Relaxed surfaces of Y16N19Hf (P4mm)

Miller indices refer to the conventional cell with roughly a = 3.4 Å, c = 45.5 Å. A slab's termination, or an adsorbate's site, needn't be the most stable one. Unless it was free, the lattice is the bulk crystal's, which may come from another functional.

A (001) slab (1 Hf, 19 N and 16 Y atoms), relaxed in r2SCAN with the first 28 atoms held:
36
Lattice="3.4309 0 0 0 3.4309 0 0 0 58.1109" pbc="T T F"
Y 0 0 12.546
N 1.715 1.715 12.608
Y 1.715 1.715 15.01
N 0 0 15.066
Y 0 0 17.472
N 1.715 1.715 17.53
Y 1.715 1.715 19.935
N 0 0 19.992
Y 0 0 22.397
N 1.715 1.715 22.456
N 0 0 24.919
Y 1.715 1.715 24.859
Y 0 0 27.321
N 1.715 1.715 27.384
N 0 0 29.849
Y 1.715 1.715 29.782
Y 0 0 32.243
N 1.715 1.715 32.315
Y 1.715 1.715 34.703
N 0 0 34.783
Y 0 0 37.163
N 1.715 1.715 37.256
Y 1.715 1.715 39.614
N 0 0 39.72
Y 0 0 42.098
N 1.715 1.715 42.261
N 0 0 44.481
Hf 1.715 1.715 44.471
Y 0 0 7.709
N 1.715 1.715 7.758
N 0 0 10.091
Y 1.715 1.715 10.104
N 1.715 1.715 46.602
Y 0 0 46.81
N 0 0 49.382
N 0 0 50.49

A (110) slab (5 Hf, 95 N and 80 Y atoms), relaxed in r2SCAN:
180
Lattice="4.852 0 0 0 45.3779 0 0 0 25.004" pbc="T T F"
N 0 2.61 7.732
Y 2.426 2.593 7.7
Y 0 5.03 7.674
N 2.426 5.108 7.714
N 0 7.536 7.703
Y 2.426 7.473 7.661
Y 0 9.919 7.655
N 2.426 9.99 7.699
N 0 12.434 7.699
Y 2.426 12.364 7.654
Y 0 14.808 7.655
N 2.426 14.881 7.699
N 0 17.326 7.699
Y 2.426 17.253 7.655
Y 0 19.696 7.656
N 2.426 19.773 7.699
Y 2.426 22.139 7.656
N 0 22.221 7.698
Y 0 24.583 7.656
N 2.426 24.672 7.696
Y 2.426 27.025 7.655
N 0 27.125 7.694
Y 0 29.477 7.66
N 2.426 29.593 7.694
Y 2.426 31.918 7.68
N 0 32.047 7.722
Y 0 34.424 7.745
Y 0 0.244 7.796
N 2.426 0.339 7.823
N 2.426 34.596 7.782
N 0 41.708 7.784
N 0 42.823 7.77
N 2.426 38.8 7.896
Y 0 39.022 7.879
N 0 36.77 8.035
Hf 2.426 36.748 8.105
N 0 5.072 10.036
N 2.426 7.519 10.031
Y 2.426 9.924 10.047
N 0 9.958 10.028
Y 0 12.368 10.046
N 2.426 12.403 10.028
N 0 14.846 10.028
Y 2.426 14.812 10.047
Y 0 17.256 10.047
N 2.426 17.291 10.028
N 0 19.736 10.028
Y 2.426 19.701 10.048
Y 0 22.146 10.049
N 2.426 22.181 10.027
N 0 24.626 10.025
Y 2.426 24.589 10.048
Y 0 27.031 10.048
N 2.426 27.072 10.023
N 0 29.52 10.025
Y 2.426 29.464 10.05
N 2.426 31.964 10.04
Y 2.426 0.103 10.093
N 0 0.244 10.065
Y 0 2.595 10.102
N 2.426 2.628 10.069
Y 2.426 5.031 10.064
Y 0 7.482 10.05
Y 0 31.895 10.062
Y 2.426 34.31 10.147
N 0 34.495 10.106
N 0 38.933 10.135
Hf 0 36.753 10.245
N 2.426 36.764 10.199
Y 2.426 39.255 10.177
N 2.426 41.74 10.2
N 2.426 42.865 10.196
Y 0 0.088 12.502
N 2.426 0.257 12.502
N 0 2.611 12.502
Y 2.426 2.562 12.502
Y 0 5.037 12.502
N 2.426 5.105 12.502
N 0 7.527 12.502
Y 2.426 7.479 12.502
Y 0 9.923 12.502
N 2.426 9.977 12.502
N 0 12.416 12.502
Y 2.426 12.365 12.502
Y 0 14.809 12.502
N 2.426 14.86 12.502
N 0 17.303 12.502
Y 2.426 17.254 12.502
Y 0 19.7 12.502
N 2.426 19.746 12.502
Y 2.426 22.144 12.502
N 0 22.189 12.502
Y 0 24.588 12.502
N 2.426 24.633 12.502
Y 2.426 27.026 12.502
N 0 27.074 12.502
Y 0 29.46 12.502
N 2.426 29.521 12.502
Y 2.426 31.863 12.502
N 0 31.959 12.502
Y 0 34.33 12.502
N 2.426 34.502 12.502
N 0 36.776 12.502
Hf 2.426 36.772 12.502
N 2.426 38.908 12.502
Y 0 39.212 12.502
N 0 41.711 12.502
N 0 42.838 12.502
Hf 0 36.753 14.759
N 2.426 36.764 14.805
Y 2.426 39.255 14.827
N 2.426 41.74 14.804
N 2.426 42.865 14.808
Y 2.426 0.103 14.911
N 0 0.244 14.939
Y 0 2.595 14.902
N 2.426 2.628 14.935
Y 2.426 5.031 14.941
Y 0 31.895 14.942
Y 2.426 34.31 14.857
N 0 34.495 14.898
N 0 38.933 14.869
N 0 5.072 14.968
Y 0 7.482 14.954
N 2.426 7.519 14.973
Y 2.426 9.924 14.957
N 0 9.958 14.976
Y 0 12.368 14.958
N 2.426 12.403 14.976
N 0 14.846 14.976
Y 2.426 14.812 14.957
Y 0 17.256 14.957
N 2.426 17.291 14.976
N 0 19.736 14.976
Y 2.426 19.701 14.956
Y 0 22.146 14.955
N 2.426 22.181 14.977
N 0 24.626 14.979
Y 2.426 24.589 14.956
Y 0 27.031 14.956
N 2.426 27.072 14.981
N 0 29.52 14.979
Y 2.426 29.464 14.954
N 2.426 31.964 14.964
Hf 2.426 36.748 16.899
N 0 36.77 16.969
N 2.426 38.8 17.108
Y 0 39.022 17.125
Y 0 0.244 17.208
N 2.426 0.339 17.181
N 2.426 34.596 17.222
N 0 41.708 17.22
N 0 42.823 17.234
N 0 2.61 17.272
Y 2.426 2.593 17.304
Y 0 5.03 17.33
N 2.426 5.108 17.29
N 0 7.536 17.301
Y 2.426 7.473 17.343
Y 0 9.919 17.349
N 2.426 9.99 17.305
N 0 12.434 17.305
Y 2.426 12.364 17.35
Y 0 14.808 17.349
N 2.426 14.881 17.305
N 0 17.326 17.305
Y 2.426 17.253 17.349
Y 0 19.696 17.348
N 2.426 19.773 17.305
Y 2.426 22.139 17.348
N 0 22.221 17.306
Y 0 24.583 17.348
N 2.426 24.672 17.308
Y 2.426 27.025 17.349
N 0 27.125 17.31
Y 0 29.477 17.344
N 2.426 29.593 17.31
Y 2.426 31.918 17.324
N 0 32.047 17.282
Y 0 34.424 17.259

A (001) slab (1 Hf, 19 N and 16 Y atoms), relaxed in r2SCAN with the first 28 atoms held:
36
Lattice="3.4309 0 0 0 3.4309 0 0 0 58.1596" pbc="T T F"
N 0 0 13.811
Y 1.715 1.715 13.774
Y 0 0 16.231
N 1.715 1.715 16.294
Y 1.715 1.715 18.696
N 0 0 18.751
Y 0 0 21.158
N 1.715 1.715 21.215
Y 1.715 1.715 23.621
N 0 0 23.678
Y 0 0 26.083
N 1.715 1.715 26.141
Y 1.715 1.715 28.545
N 0 0 28.605
Y 0 0 31.007
N 1.715 1.715 31.069
N 0 0 33.534
Y 1.715 1.715 33.468
Y 0 0 35.929
N 1.715 1.715 36.001
Y 1.715 1.715 38.388
N 0 0 38.468
Y 0 0 40.848
N 1.715 1.715 40.942
Y 1.715 1.715 43.299
N 0 0 43.406
Y 0 0 45.784
N 1.715 1.715 45.946
N 0 0 7.6
N 0 0 8.7
Y 0 0 11.354
N 1.715 1.715 11.44
Hf 1.715 1.715 48.128
N 0 0 48.18
N 1.715 1.715 50.308
Y 0 0 50.442

A (112) slab (5 Hf, 95 N and 80 Y atoms), relaxed in r2SCAN with the first 86 atoms held:
180
Lattice="4.852 0 0 0 45.6366 0 0 0 29.5006" pbc="T T F"
Y 0 16.884 11.892
N 2.426 16.943 11.898
N 0 41.486 12.083
Y 2.426 19.331 12.154
N 0 19.393 12.16
N 0 42.598 12.202
Y 0 21.779 12.415
N 2.426 21.844 12.422
Y 0 45.15 12.475
N 2.426 45.265 12.487
Y 2.426 1.938 12.734
N 0 1.976 12.738
Y 2.426 24.225 12.677
N 0 24.297 12.685
Y 0 26.671 12.938
N 2.426 26.75 12.947
Y 0 4.382 12.995
N 2.426 4.444 13.002
Y 2.426 29.117 13.2
N 0 29.21 13.21
Y 2.426 6.832 13.257
N 0 6.887 13.263
Y 0 9.28 13.519
N 2.426 9.337 13.525
Y 0 31.554 13.461
N 2.426 31.66 13.472
Y 2.426 34.025 13.725
N 0 34.186 13.742
Y 2.426 11.729 13.781
N 0 11.786 13.787
Y 0 14.178 14.042
N 2.426 14.236 14.049
Hf 0 36.384 13.977
N 2.426 36.394 13.978
N 0 38.491 14.202
Y 2.426 38.724 14.227
Y 2.426 16.626 14.304
N 0 16.685 14.311
N 2.426 41.228 14.495
Y 0 19.073 14.566
N 2.426 19.136 14.573
N 2.426 42.34 14.614
Y 2.426 21.521 14.828
N 0 21.587 14.835
Y 2.426 44.892 14.887
N 0 45.007 14.899
Y 0 1.68 15.146
Y 0 23.967 15.089
N 2.426 24.039 15.097
N 2.426 1.718 15.15
Y 2.426 4.124 15.407
N 0 4.186 15.414
Y 2.426 26.413 15.351
N 0 26.493 15.359
Y 0 28.859 15.612
N 2.426 28.952 15.622
Y 0 6.574 15.669
N 2.426 6.629 15.675
Y 2.426 9.022 15.931
N 0 9.079 15.937
Y 2.426 31.296 15.873
N 0 31.402 15.884
Y 0 33.767 16.137
Y 0 11.471 16.193
N 2.426 11.528 16.199
N 2.426 33.928 16.154
N 0 36.136 16.39
Hf 2.426 36.126 16.389
Y 2.426 13.92 16.455
N 0 13.978 16.461
N 2.426 38.233 16.615
Y 0 38.466 16.639
Y 0 16.368 16.716
N 2.426 16.427 16.723
N 0 40.97 16.907
Y 2.426 18.815 16.978
N 0 18.878 16.985
N 0 42.082 17.026
Y 0 21.263 17.24
N 2.426 21.329 17.247
Y 0 44.634 17.299
N 2.426 44.749 17.311
Y 2.426 23.709 17.501
N 0 23.781 17.509
Y 2.426 1.422 17.558
N 0 1.46 17.562
Y 0 0.27 7.769
N 2.426 0.309 7.813
Y 2.426 2.569 7.937
N 0 2.555 7.981
Y 0 4.984 8.2
N 2.426 5.024 8.246
N 0 7.434 8.497
Y 2.426 7.402 8.452
Y 0 9.834 8.711
N 2.426 9.881 8.758
N 0 12.324 9.02
Y 2.426 12.271 8.973
Y 0 14.715 9.24
N 2.426 14.777 9.292
Y 2.426 17.158 9.517
N 0 17.22 9.567
Y 0 19.599 9.786
N 2.426 19.664 9.83
Y 2.426 22.044 10.047
N 0 45.586 10.018
N 0 22.114 10.092
Y 2.426 45.519 10.051
Y 0 2.279 10.35
N 2.426 2.276 10.307
Y 0 24.489 10.31
N 2.426 24.567 10.354
N 0 4.724 10.541
Y 2.426 4.7 10.574
Y 2.426 26.933 10.571
N 0 27.019 10.615
Y 0 7.137 10.831
N 2.426 7.158 10.806
Y 0 29.379 10.834
N 2.426 29.478 10.874
N 0 9.597 11.061
Y 2.426 9.572 11.088
Y 2.426 31.805 11.101
N 0 31.916 11.139
Y 0 12.011 11.348
N 2.426 12.042 11.324
Y 0 34.278 11.352
N 2.426 34.441 11.395
N 0 14.486 11.59
Y 2.426 14.45 11.616
N 0 36.605 11.821
Hf 2.426 36.577 11.871
N 2.426 38.633 11.913
Y 0 38.888 11.941
N 2.426 3.971 17.746
Y 0 3.871 17.788
Y 0 26.162 17.775
N 2.426 26.202 17.814
Y 2.426 6.326 18.042
N 0 6.405 18.009
Y 2.426 28.594 18.038
N 0 28.646 18.076
Y 0 8.777 18.304
N 2.426 8.856 18.268
Y 0 31.022 18.289
N 2.426 31.082 18.328
N 0 11.3 18.53
Y 2.426 33.425 18.47
N 0 33.592 18.53
Y 2.426 11.227 18.565
Hf 0 35.847 18.645
N 2.426 35.862 18.672
Y 0 13.677 18.827
N 2.426 13.746 18.792
N 0 37.988 18.985
Y 2.426 38.302 18.961
Y 2.426 16.126 19.088
N 0 16.192 19.054
N 2.426 40.79 19.178
Y 0 18.573 19.35
N 2.426 18.639 19.317
N 2.426 41.888 19.368
Y 2.426 21.019 19.611
N 0 21.087 19.578
N 2.426 23.529 19.848
Y 0 23.46 19.873
Y 2.426 25.892 20.147
N 0 25.981 20.124
Y 0 28.337 20.413
N 2.426 28.449 20.393
N 0 30.894 20.635
Y 2.426 30.766 20.661
N 0 35.614 20.836
Hf 2.426 35.605 20.762
Y 0 33.259 20.871
N 2.426 33.434 20.85
N 2.426 37.625 21.19
Y 0 37.821 21.233
N 0 40.447 21.419
N 0 41.555 21.419

A (111) slab (5 Hf, 95 N and 80 Y atoms), relaxed in r2SCAN with the first 66 atoms held:
180
Lattice="4.852 0 0 2.426 45.4427 0 0 0 27.2757" pbc="T T F"
Y 4.852 26.914 11.517
N 2.426 26.994 11.521
Y 2.426 29.371 11.648
N 4.852 29.464 11.653
Y 4.852 31.818 11.779
N 2.426 31.925 11.785
Y 2.426 34.299 11.912
N 4.852 34.461 11.92
N 2.426 36.679 12.039
Hf 4.852 36.669 12.038
N 4.852 38.785 12.151
Y 2.426 39.018 12.164
N 2.426 41.533 12.298
N 2.426 42.65 12.358
Y 2.426 45.213 12.495
N 4.852 45.329 12.501
Y 2.426 2.205 12.625
N 4.852 2.243 12.627
N 2.426 4.722 12.76
Y 4.852 4.659 12.756
Y 2.426 7.12 12.888
N 4.852 7.176 12.891
N 2.426 9.636 13.023
Y 4.852 9.579 13.019
Y 2.426 12.038 13.151
N 4.852 12.096 13.154
Y 4.852 14.497 13.282
N 2.426 14.555 13.286
Y 2.426 16.956 13.414
N 4.852 17.016 13.417
Y 4.852 19.414 13.545
N 2.426 19.476 13.549
Y 2.426 21.872 13.677
N 4.852 21.938 13.68
Y 4.852 24.329 13.808
N 2.426 24.401 13.812
Y 2.426 26.785 13.939
N 4.852 26.865 13.944
Y 4.852 29.241 14.071
N 2.426 29.335 14.076
Y 2.426 31.689 14.202
N 4.852 31.795 14.207
Y 4.852 34.17 14.334
N 2.426 34.332 14.343
Hf 2.426 36.539 14.461
N 4.852 36.549 14.461
N 2.426 38.655 14.574
Y 4.852 38.889 14.586
N 4.852 41.404 14.721
N 4.852 42.521 14.781
Y 4.852 45.084 14.918
N 2.426 45.199 14.924
N 2.426 2.114 15.05
Y 4.852 2.076 15.048
Y 2.426 4.53 15.179
N 4.852 4.592 15.182
N 2.426 7.046 15.314
Y 4.852 6.991 15.311
Y 2.426 9.449 15.442
N 4.852 9.507 15.445
Y 4.852 11.909 15.574
N 2.426 11.966 15.577
Y 2.426 14.368 15.705
N 4.852 14.426 15.708
Y 4.852 16.826 15.836
N 2.426 16.886 15.84
N 2.426 0.298 7.805
Y 4.852 0.263 7.765
Y 2.426 2.562 7.828
N 4.852 2.556 7.856
Y 4.852 4.99 7.94
N 2.426 5.046 7.98
Y 2.426 7.421 8.061
N 4.852 7.469 8.104
N 2.426 9.929 8.233
Y 4.852 9.865 8.188
Y 2.426 12.314 8.318
N 4.852 12.382 8.363
Y 4.852 14.767 8.449
N 2.426 14.841 8.495
Y 2.426 17.221 8.582
N 4.852 17.302 8.627
Y 4.852 19.678 8.716
N 2.426 19.765 8.762
Y 2.426 22.136 8.851
N 4.852 22.227 8.897
Y 4.852 24.596 8.989
N 2.426 24.695 9.038
Y 2.426 27.053 9.134
N 4.852 27.151 9.18
Y 4.852 29.508 9.271
N 2.426 29.614 9.308
Y 2.426 31.944 9.408
N 4.852 32.06 9.443
Y 4.852 34.424 9.528
N 2.426 34.589 9.563
Hf 2.426 36.746 9.925
N 4.852 36.768 9.877
N 2.426 38.799 9.855
Y 4.852 39.052 9.874
N 4.852 0.068 10.028
N 4.852 41.608 10.048
N 4.852 42.726 10.111
Y 4.852 45.364 10.063
N 2.426 2.434 10.193
Y 4.852 2.399 10.234
Y 2.426 4.832 10.325
N 4.852 4.876 10.291
N 2.426 7.323 10.426
Y 4.852 7.285 10.449
N 4.852 9.768 10.55
Y 2.426 9.733 10.575
N 2.426 12.222 10.681
Y 4.852 12.186 10.704
Y 2.426 14.641 10.834
N 4.852 14.677 10.811
N 2.426 17.135 10.942
Y 4.852 17.096 10.966
Y 2.426 19.553 11.099
N 4.852 19.593 11.08
Y 4.852 22.01 11.233
N 2.426 22.054 11.214
Y 2.426 24.464 11.372
N 4.852 24.514 11.35
Y 2.426 19.292 15.981
N 4.852 19.329 16.006
Y 4.852 21.749 16.12
N 2.426 21.784 16.142
Y 2.426 24.205 16.254
N 4.852 24.241 16.275
N 2.426 26.698 16.415
Y 4.852 26.66 16.385
Y 2.426 29.105 16.509
N 4.852 29.158 16.543
Y 4.852 31.543 16.63
N 2.426 31.609 16.664
Y 2.426 33.956 16.683
N 4.852 34.133 16.731
Hf 4.852 36.389 16.729
N 2.426 36.401 16.751
N 4.852 38.556 16.946
Y 2.426 38.88 16.918
N 2.426 41.344 17.09
N 2.426 42.468 17.184
Y 2.426 45.058 17.217
N 4.852 45.211 17.193
Y 2.426 1.988 17.436
N 4.852 2.036 17.397
N 2.426 4.528 17.523
Y 4.852 4.429 17.56
Y 2.426 6.88 17.692
N 4.852 6.957 17.655
Y 4.852 9.334 17.823
N 2.426 9.415 17.786
N 4.852 11.866 17.917
Y 2.426 11.791 17.955
N 2.426 14.322 18.048
Y 4.852 14.249 18.087
Y 2.426 16.702 18.219
N 4.852 16.771 18.185
N 2.426 19.231 18.328
Y 4.852 19.153 18.361
Y 2.426 21.61 18.502
N 4.852 21.695 18.466
Y 4.852 24.067 18.636
N 2.426 24.156 18.601
N 4.852 26.62 18.735
Y 2.426 26.521 18.768
Hf 2.426 36.261 18.849
Y 4.852 28.979 18.896
N 2.426 29.094 18.868
N 4.852 36.272 18.921
Y 2.426 31.42 19.012
N 4.852 31.549 18.975
Y 4.852 33.922 19.09
N 2.426 34.092 19.058
N 2.426 38.288 19.186
Y 4.852 38.504 19.206
N 4.852 41.121 19.319
N 4.852 42.227 19.389

A (111) slab (5 Hf, 95 N and 80 Y atoms), relaxed in r2SCAN with the first 66 atoms held:
180
Lattice="4.852 0 0 2.426 45.4427 0 0 0 27.2783" pbc="T T F"
Y 2.426 21.872 11.451
N 4.852 21.938 11.454
Y 4.852 24.329 11.582
N 2.426 24.401 11.586
Y 2.426 26.785 11.714
N 4.852 26.865 11.718
Y 4.852 29.241 11.845
N 2.426 29.335 11.85
Y 2.426 31.689 11.976
N 4.852 31.795 11.981
Y 4.852 34.17 12.108
N 2.426 34.332 12.117
Hf 2.426 36.539 12.235
N 4.852 36.549 12.236
N 2.426 38.655 12.348
Y 4.852 38.889 12.361
N 4.852 41.404 12.495
N 4.852 42.521 12.555
Y 4.852 45.084 12.692
N 2.426 45.199 12.698
N 2.426 2.114 12.824
Y 4.852 2.076 12.822
Y 2.426 4.53 12.953
N 4.852 4.592 12.957
N 2.426 7.046 13.088
Y 4.852 6.991 13.085
Y 2.426 9.449 13.216
N 4.852 9.507 13.219
Y 4.852 11.909 13.348
N 2.426 11.966 13.351
Y 2.426 14.368 13.479
N 4.852 14.426 13.482
Y 4.852 16.826 13.611
N 2.426 16.886 13.614
Y 2.426 19.284 13.742
N 4.852 19.347 13.745
Y 4.852 21.742 13.873
N 2.426 21.808 13.877
Y 2.426 24.199 14.005
N 4.852 24.271 14.009
N 2.426 26.735 14.14
Y 4.852 26.655 14.136
Y 2.426 29.112 14.267
N 4.852 29.205 14.272
Y 4.852 31.559 14.398
N 2.426 31.665 14.404
Y 2.426 34.04 14.531
N 4.852 34.202 14.54
N 2.426 36.42 14.658
Hf 4.852 36.409 14.658
N 4.852 38.526 14.771
Y 2.426 38.759 14.783
N 2.426 41.274 14.918
N 2.426 42.391 14.977
Y 2.426 44.954 15.114
N 4.852 45.07 15.121
Y 2.426 1.946 15.245
N 4.852 1.984 15.247
Y 4.852 4.4 15.376
N 2.426 4.463 15.379
Y 2.426 6.861 15.507
N 4.852 6.917 15.51
Y 4.852 9.32 15.639
N 2.426 9.377 15.642
Y 2.426 11.779 15.77
N 4.852 11.837 15.773
N 4.852 41.751 7.685
N 4.852 42.851 7.712
Y 2.426 0.093 7.973
N 4.852 0.164 8.01
Y 4.852 2.42 8.023
N 2.426 2.439 8.056
Y 2.426 4.847 8.134
N 4.852 4.92 8.178
N 2.426 7.349 8.301
Y 4.852 7.285 8.257
Y 2.426 9.731 8.385
N 4.852 9.807 8.43
Y 4.852 12.182 8.516
N 2.426 12.262 8.562
Y 2.426 14.637 8.649
N 4.852 14.721 8.696
Y 4.852 17.093 8.783
N 2.426 17.181 8.83
Y 2.426 19.554 8.922
N 4.852 19.645 8.971
Y 4.852 22.012 9.066
N 2.426 22.1 9.114
Y 2.426 24.467 9.203
N 4.852 24.556 9.247
Y 4.852 26.922 9.335
N 2.426 27.014 9.377
Y 2.426 29.378 9.468
N 4.852 29.481 9.505
Y 4.852 31.814 9.606
N 2.426 31.927 9.639
Y 2.426 34.294 9.724
N 4.852 34.457 9.759
N 2.426 36.639 10.074
Hf 4.852 36.617 10.121
N 4.852 38.667 10.06
Y 2.426 38.927 10.061
N 2.426 41.481 10.149
N 2.426 42.6 10.229
N 4.852 45.369 10.235
Y 2.426 45.226 10.267
Y 2.426 2.266 10.423
N 4.852 2.299 10.393
N 2.426 4.743 10.492
Y 4.852 4.698 10.52
Y 2.426 7.151 10.643
N 4.852 7.192 10.623
N 2.426 9.64 10.748
Y 4.852 9.601 10.771
Y 2.426 12.054 10.9
N 4.852 12.095 10.878
N 2.426 14.55 11.014
Y 4.852 14.508 11.033
N 4.852 17.008 11.148
Y 2.426 16.965 11.166
Y 4.852 19.42 11.305
N 2.426 19.466 11.285
Y 4.852 14.245 15.916
N 2.426 14.282 15.94
Y 2.426 16.703 16.055
N 4.852 16.737 16.075
N 2.426 19.194 16.209
Y 4.852 19.161 16.19
Y 2.426 21.619 16.322
N 4.852 21.651 16.347
N 2.426 24.109 16.479
Y 4.852 24.074 16.452
Y 2.426 26.529 16.581
N 4.852 26.568 16.613
N 2.426 29.028 16.742
Y 4.852 28.975 16.705
Y 2.426 31.413 16.824
N 4.852 31.478 16.863
Y 4.852 33.827 16.876
N 2.426 34.008 16.934
Hf 2.426 36.251 16.913
N 4.852 36.271 16.946
Y 4.852 38.733 17.106
N 2.426 38.427 17.166
N 4.852 41.218 17.202
N 4.852 42.343 17.27
Y 4.852 44.941 17.406
N 2.426 45.075 17.4
N 2.426 1.901 17.592
Y 4.852 1.863 17.632
N 4.852 4.392 17.721
Y 2.426 4.304 17.756
N 2.426 6.82 17.852
Y 4.852 6.752 17.889
Y 2.426 9.205 18.02
N 4.852 9.277 17.983
N 2.426 11.724 18.119
Y 4.852 11.657 18.153
Y 2.426 14.108 18.296
N 4.852 14.182 18.261
N 2.426 16.645 18.399
Y 4.852 16.566 18.436
N 4.852 19.104 18.534
Y 2.426 19.024 18.571
Y 4.852 21.481 18.704
N 2.426 21.566 18.668
Y 2.426 23.937 18.835
N 4.852 24.029 18.801
N 2.426 26.493 18.934
Y 4.852 26.389 18.965
Hf 4.852 36.122 19.045
Y 2.426 28.845 19.091
N 4.852 28.967 19.067
N 2.426 36.151 19.133
Y 4.852 31.284 19.207
N 2.426 31.427 19.177
Y 2.426 33.784 19.286
N 4.852 33.976 19.258
N 4.852 38.166 19.393
Y 2.426 38.319 19.412

A (113) slab (5 Hf, 95 N and 80 Y atoms), relaxed in r2SCAN with the first 116 atoms held:
180
Lattice="4.852 0 0 2.426 45.9578 0 0 0 31.6612" pbc="T T F"
Y 2.426 26.741 11.934
N 4.852 26.82 11.947
N 2.426 11.832 12
Y 4.852 11.775 11.991
Y 4.852 29.169 12.324
N 2.426 29.262 12.339
Y 2.426 14.207 12.381
N 4.852 14.264 12.39
Y 2.426 45.219 12.441
N 4.852 45.333 12.459
Y 2.426 31.59 12.712
N 4.852 31.695 12.729
Y 2.426 1.668 12.827
N 4.852 1.706 12.833
Y 4.852 16.638 12.771
N 2.426 16.697 12.78
Y 4.852 34.043 13.105
N 2.426 34.203 13.131
Y 4.852 4.095 13.216
N 2.426 4.157 13.226
Y 2.426 19.068 13.161
N 4.852 19.13 13.17
Hf 2.426 36.386 13.481
N 4.852 36.396 13.483
Y 2.426 6.528 13.606
N 4.852 6.583 13.615
Y 4.852 21.498 13.55
N 2.426 21.564 13.561
N 2.426 38.478 13.817
Y 2.426 23.928 13.94
Y 4.852 38.709 13.854
N 2.426 9.016 14.005
Y 4.852 8.959 13.996
N 4.852 23.999 13.951
N 2.426 26.435 14.342
Y 4.852 26.357 14.33
N 4.852 41.196 14.253
Y 2.426 11.391 14.386
N 4.852 11.448 14.395
N 4.852 42.3 14.43
Y 2.426 28.785 14.719
N 4.852 28.878 14.734
Y 4.852 13.822 14.776
N 2.426 13.88 14.785
Y 4.852 44.835 14.836
N 2.426 44.949 14.855
Y 4.852 31.206 15.107
N 2.426 31.311 15.124
N 2.426 1.322 15.228
Y 4.852 1.284 15.222
Y 2.426 16.253 15.166
N 4.852 16.313 15.176
Y 2.426 33.659 15.501
N 4.852 33.819 15.526
Y 2.426 3.711 15.611
N 4.852 3.773 15.621
N 2.426 18.746 15.566
Y 4.852 18.684 15.556
Y 2.426 21.114 15.946
N 2.426 36.012 15.878
Hf 4.852 36.001 15.876
Y 4.852 6.144 16.002
N 2.426 6.199 16.011
N 4.852 21.179 15.956
N 4.852 38.094 16.212
Y 2.426 38.325 16.249
Y 4.852 23.544 16.335
N 2.426 23.615 16.347
Y 2.426 8.575 16.392
N 4.852 8.632 16.401
N 2.426 40.811 16.648
Y 2.426 25.972 16.725
N 4.852 26.051 16.738
Y 4.852 11.007 16.782
N 2.426 11.064 16.791
N 2.426 41.916 16.825
Y 4.852 28.401 17.114
N 2.426 28.494 17.129
Y 2.426 13.438 17.172
N 4.852 13.496 17.181
Y 2.426 44.45 17.232
N 4.852 44.565 17.25
Y 2.426 30.821 17.503
N 4.852 30.926 17.52
Y 2.426 0.9 17.618
N 4.852 0.937 17.624
N 2.426 15.928 17.571
Y 4.852 15.869 17.562
Y 4.852 33.275 17.896
N 2.426 33.435 17.922
Y 4.852 3.326 18.007
N 2.426 3.388 18.017
Y 2.426 18.3 17.951
N 4.852 18.361 17.961
Y 4.852 20.73 18.341
Hf 2.426 35.617 18.272
N 4.852 35.627 18.274
Y 2.426 5.76 18.397
N 4.852 5.815 18.406
N 2.426 20.795 18.352
N 2.426 37.71 18.607
Y 4.852 37.941 18.645
Y 2.426 23.16 18.731
N 4.852 23.231 18.742
N 2.426 8.248 18.796
Y 4.852 8.191 18.787
N 4.852 40.427 19.043
Y 4.852 25.588 19.12
N 2.426 25.667 19.133
Y 2.426 10.623 19.177
N 4.852 10.679 19.186
N 4.852 41.532 19.22
Y 2.426 28.017 19.51
N 4.852 28.109 19.525
N 2.426 13.112 19.576
Y 4.852 13.054 19.567
N 2.426 0.29 7.833
Y 4.852 0.253 7.786
Y 2.426 2.547 8.07
N 4.852 2.517 8.115
N 2.426 4.974 8.506
Y 4.852 4.951 8.459
Y 2.426 7.353 8.841
N 4.852 7.365 8.885
Y 4.852 9.77 9.231
N 2.426 9.798 9.283
Y 2.426 12.189 9.635
N 4.852 12.213 9.684
Y 4.852 14.608 10.032
Y 4.852 45.717 10.043
N 2.426 45.759 10.032
N 2.426 14.638 10.075
N 2.426 2.126 10.421
Y 2.426 17.034 10.422
Y 4.852 2.137 10.46
N 4.852 17.07 10.464
Y 2.426 4.542 10.815
N 4.852 4.556 10.784
Y 4.852 19.461 10.811
N 2.426 19.503 10.855
N 2.426 6.976 11.177
Y 4.852 6.959 11.202
Y 2.426 21.888 11.2
N 4.852 21.938 11.243
Y 2.426 9.372 11.591
N 4.852 9.396 11.564
Y 4.852 24.316 11.581
N 2.426 24.373 11.63
Y 2.426 15.496 19.927
N 4.852 15.57 19.89
Y 4.852 30.435 19.893
N 2.426 30.491 19.942
Y 2.426 32.82 20.207
Y 4.852 17.931 20.307
N 2.426 18.003 20.28
N 4.852 32.987 20.275
N 2.426 35.238 20.535
Hf 4.852 35.219 20.517
Y 2.426 20.363 20.697
N 4.852 20.438 20.669
N 4.852 37.365 20.959
Y 2.426 37.644 20.958
Y 4.852 22.793 21.085
N 2.426 22.872 21.06
N 2.426 40.125 21.351
Y 2.426 25.221 21.474
N 4.852 25.305 21.45
N 2.426 41.223 21.523
Y 4.852 27.648 21.862
N 2.426 27.741 21.853
Y 2.426 30.051 22.249
N 4.852 30.169 22.233
Y 4.852 32.522 22.6
N 2.426 32.691 22.587
Hf 2.426 34.867 22.613
N 4.852 34.873 22.689
N 2.426 36.858 23.15
Y 4.852 37.054 23.206
N 4.852 39.629 23.698
N 4.852 40.732 23.803
